Relaxed surfaces of Ni2GeSi (P21/m)

Miller indices refer to the conventional cell with roughly a = 5.2 Å, b = 3.4 Å, c = 5.7 Å, beta = 90.3°. A slab's termination, or an adsorbate's site, needn't be the most stable one. Unless it was free, the lattice is the bulk crystal's, which may come from another functional.

A (001) slab with H added as an adsorbate (Ge8HNi16Si8), relaxed in RPBE with the first 22 atoms held:
33
Lattice="3.4335 5.3214 0 -3.4335 5.3214 0 0 0 24.5828" pbc="T T F"
Ge -2.575 6.264 5.778
Ge 0.858 6.264 5.778
Ni -0.858 2.578 6.517
Ni -0.858 7.9 6.517
Ni -0.858 5.249 7.119
Ni 2.575 5.249 7.119
Si 0.858 3.649 7.602
Si 0.858 8.97 7.602
Si -0.858 1.656 8.614
Si -0.858 6.978 8.614
Ni -2.575 5.372 9.181
Ni 0.858 5.372 9.181
Ni 0.858 2.662 9.853
Ni 0.858 7.983 9.853
Ge -0.858 4.315 10.522
Ge 2.575 4.315 10.522
Ge -2.575 6.325 11.561
Ge 0.858 6.325 11.561
Ni -0.858 2.656 12.229
Ni -0.858 7.978 12.229
Ni -0.858 5.267 12.902
Ni 2.575 5.267 12.902
Si 0.858 3.633 13.482
Si 0.858 9.001 13.491
Si -0.911 1.687 14.431
Si -0.806 7.009 14.431
Ni 0.858 5.341 14.977
Ni -2.575 5.415 15.067
Ni 0.858 2.6 15.6
Ni 0.858 8.077 15.594
Ge -0.807 4.271 16.336
Ge 2.524 4.271 16.336
H -2.575 6.429 16.349

A (001) slab with Cl added as an adsorbate (ClGe8Ni16Si8), relaxed in RPBE with the first 22 atoms held:
33
Lattice="3.4335 5.3214 0 -3.4335 5.3214 0 0 0 24.5828" pbc="T T F"
Ge -2.575 6.264 5.778
Ge 0.858 6.264 5.778
Ni -0.858 2.578 6.517
Ni -0.858 7.9 6.517
Ni -0.858 5.249 7.119
Ni 2.575 5.249 7.119
Si 0.858 3.649 7.602
Si 0.858 8.97 7.602
Si -0.858 1.656 8.614
Si -0.858 6.978 8.614
Ni -2.575 5.372 9.181
Ni 0.858 5.372 9.181
Ni 0.858 2.662 9.853
Ni 0.858 7.983 9.853
Ge -0.858 4.315 10.522
Ge 2.575 4.315 10.522
Ge -2.575 6.325 11.561
Ge 0.858 6.325 11.561
Ni -0.858 2.656 12.229
Ni -0.858 7.978 12.229
Ni -0.858 5.267 12.902
Ni 2.575 5.267 12.902
Si 0.848 3.669 13.455
Si 0.869 8.99 13.455
Si -0.858 6.952 14.437
Si -0.858 1.696 14.517
Ni -2.562 5.397 14.98
Ni 0.846 5.397 14.98
Ni 0.966 2.761 15.573
Ni 0.751 8.082 15.573
Ge -0.858 4.238 16.202
Ge 2.575 4.474 16.354
Cl 2.575 4.843 18.544

A (001) slab with Cl added as an adsorbate (ClGe8Ni16Si8), relaxed in RPBE with the first 22 atoms held:
33
Lattice="3.4335 5.3214 0 -3.4335 5.3214 0 0 0 24.5828" pbc="T T F"
Ge -2.575 6.264 5.778
Ge 0.858 6.264 5.778
Ni -0.858 2.578 6.517
Ni -0.858 7.9 6.517
Ni -0.858 5.249 7.119
Ni 2.575 5.249 7.119
Si 0.858 3.649 7.602
Si 0.858 8.97 7.602
Si -0.858 1.656 8.614
Si -0.858 6.978 8.614
Ni -2.575 5.372 9.181
Ni 0.858 5.372 9.181
Ni 0.858 2.662 9.853
Ni 0.858 7.983 9.853
Ge -0.858 4.315 10.522
Ge 2.575 4.315 10.522
Ge -2.575 6.325 11.561
Ge 0.858 6.325 11.561
Ni -0.858 2.656 12.229
Ni -0.858 7.978 12.229
Ni -0.858 5.267 12.902
Ni 2.575 5.267 12.902
Si 0.865 3.646 13.514
Si 0.852 8.967 13.514
Si -0.858 7.002 14.366
Si -0.858 1.719 14.477
Ni -2.533 5.41 14.962
Ni 0.817 5.41 14.962
Ni 0.959 2.697 15.646
Ni 0.757 8.018 15.646
Ge -0.858 4.203 16.117
Ge 2.575 5.187 16.565
Cl -0.858 7.918 17.499
